Relaxed point defects in NbSi2 (P6222)

Each is one defect in a periodic cell, named by the atoms that it adds and removes. Nearby atoms may have rearranged, and its site needn't be the most stable one. Unless it was free, the lattice is the bulk crystal's, which may come from another functional.

Mn in place of one Nb atom (MnNb23Si48, net moment 2.5 μB), relaxed in r2SCAN:
72
Lattice="4.7955 8.3061 0 4.7955 -8.3061 0 0 0 -13.1587" pbc="T T T"
Si 4.818 -6.998 -13.152
Si 4.773 -1.308 -13.152
Nb 4.796 4.153 -13.155
Si 3.542 -4.819 -10.969
Si 6.049 -3.487 -10.969
Nb 3.597 -2.077 -10.973
Si 5.937 -0.664 -10.963
Si 1.189 -0.646 -10.992
Si 3.606 0.646 -10.992
Si 8.45 0.664 -10.963
Nb 1.199 2.077 -10.973
Nb 5.973 2.069 -10.976
Si 3.541 3.492 -10.966
Si 6.05 4.815 -10.966
Nb 3.618 6.237 -10.976
Nb 3.596 -6.23 -8.774
Si 6.055 -4.814 -8.772
Si 3.536 -3.492 -8.772
Nb 1.201 -2.073 -8.776
Nb 5.995 -2.076 -8.774
Si 3.655 -0.659 -8.775
Si 8.456 -0.661 -8.773
Si 1.14 0.659 -8.775
Si 5.931 0.661 -8.773
Nb 3.594 2.073 -8.776
Si 6.051 3.487 -8.774
Si 3.54 4.819 -8.774
Si 4.798 -6.986 -6.58
Nb 4.796 -4.153 -6.58
Si 2.398 -2.836 -6.579
Si 7.193 -2.835 -6.579
Si 4.793 -1.32 -6.58
Nb 2.398 0 -6.579
Nb 7.193 0 -6.579
Si 4.793 1.32 -6.579
Si 2.398 2.836 -6.579
Si 7.193 2.835 -6.579
Nb 4.796 4.153 -6.579
Si 4.798 6.986 -6.579
Si 3.54 -4.819 -4.384
Si 6.051 -3.487 -4.384
Nb 3.594 -2.073 -4.383
Si 1.14 -0.659 -4.384
Si 5.931 -0.661 -4.385
Si 3.655 0.659 -4.384
Si 8.456 0.661 -4.385
Nb 1.201 2.073 -4.383
Nb 5.995 2.076 -4.385
Si 3.536 3.492 -4.387
Si 6.055 4.814 -4.387
Nb 3.596 6.23 -4.385
Nb 3.618 -6.237 -2.183
Si 6.05 -4.815 -2.193
Si 3.541 -3.492 -2.193
Nb 1.199 -2.077 -2.186
Nb 5.973 -2.069 -2.183
Si 8.45 -0.664 -2.196
Si 3.606 -0.646 -2.167
Si 1.189 0.646 -2.167
Si 5.937 0.664 -2.196
Nb 3.597 2.077 -2.186
Si 6.049 3.487 -2.19
Si 3.542 4.819 -2.19
Nb 4.796 -4.153 -0.004
Si 2.398 -2.866 0
Si 7.193 -2.828 0
Mn 2.398 0 0
Nb 7.193 0 0
Si 4.773 1.308 -0.006
Si 7.193 2.828 0
Si 2.398 2.866 0
Si 4.818 6.998 -0.006
